Relaxed structures from a DFT study of one Mo atom on free-standing monolayer 1H-WS2 with one W vacancy

They can include metastable forms and reference structures, such as a clean host or a free molecule. Learned potentials proposed many of the starting structures, and made any amorphous part.

A slab (MoS54W26, net moment 2 μB), relaxed in r2SCAN+rVV10:
81
Lattice="14.2655 8.2362 0 -14.2655 8.2362 0 0 0 17" pbc="T T F"
S -3.167 1.828 6.939
S -0.001 1.834 6.938
S 3.165 1.828 6.938
S -7.924 4.574 6.936
S -4.755 4.574 6.937
S -1.586 4.578 6.937
S 1.584 4.578 6.937
S 4.753 4.574 6.937
S 7.922 4.574 6.936
S -12.678 7.319 6.938
S -9.509 7.319 6.937
S -6.34 7.32 6.937
S -3.171 7.322 6.936
S -0.001 7.323 6.936
S 3.169 7.322 6.936
S 6.338 7.32 6.937
S 9.507 7.319 6.937
S 12.676 7.319 6.938
S -7.928 10.065 6.937
S -4.758 10.066 6.936
S -1.586 10.068 6.936
S 1.584 10.068 6.936
S 4.755 10.066 6.936
S 7.926 10.065 6.937
S -3.174 12.811 6.937
S -0.001 12.816 6.938
S 3.172 12.811 6.937
Mo -0.001 0 8.5
W -4.754 2.744 8.5
W -1.581 2.747 8.5
W 1.579 2.747 8.5
W 4.752 2.744 8.5
W -9.509 5.489 8.5
W -6.34 5.489 8.5
W -3.171 5.492 8.5
W -0.001 5.494 8.5
W 3.169 5.492 8.5
W 6.338 5.489 8.5
W 9.507 5.489 8.5
W -11.097 8.231 8.5
W -7.925 8.235 8.5
W -4.756 8.236 8.5
W -1.586 8.238 8.5
W 1.584 8.238 8.5
W 4.754 8.236 8.5
W 7.923 8.235 8.5
W 11.095 8.231 8.5
W -6.343 10.981 8.5
W -3.172 10.981 8.5
W -0.001 10.984 8.5
W 3.17 10.981 8.5
W 6.341 10.981 8.5
W -1.59 13.73 8.5
W 1.588 13.73 8.5
S -3.167 1.828 10.062
S -0.001 1.834 10.063
S 3.165 1.828 10.062
S -7.924 4.574 10.064
S -4.755 4.574 10.064
S -1.585 4.578 10.064
S 1.584 4.578 10.063
S 4.752 4.574 10.064
S 7.922 4.574 10.064
S -12.678 7.319 10.063
S -9.509 7.319 10.063
S -6.34 7.32 10.064
S -3.171 7.322 10.064
S -0.001 7.323 10.064
S 3.169 7.322 10.064
S 6.338 7.32 10.064
S 9.507 7.319 10.064
S 12.676 7.319 10.063
S -7.928 10.065 10.064
S -4.757 10.066 10.064
S -1.586 10.068 10.063
S 1.584 10.068 10.063
S 4.755 10.066 10.064
S 7.926 10.065 10.064
S -3.174 12.81 10.064
S -0.001 12.816 10.062
S 3.172 12.811 10.063
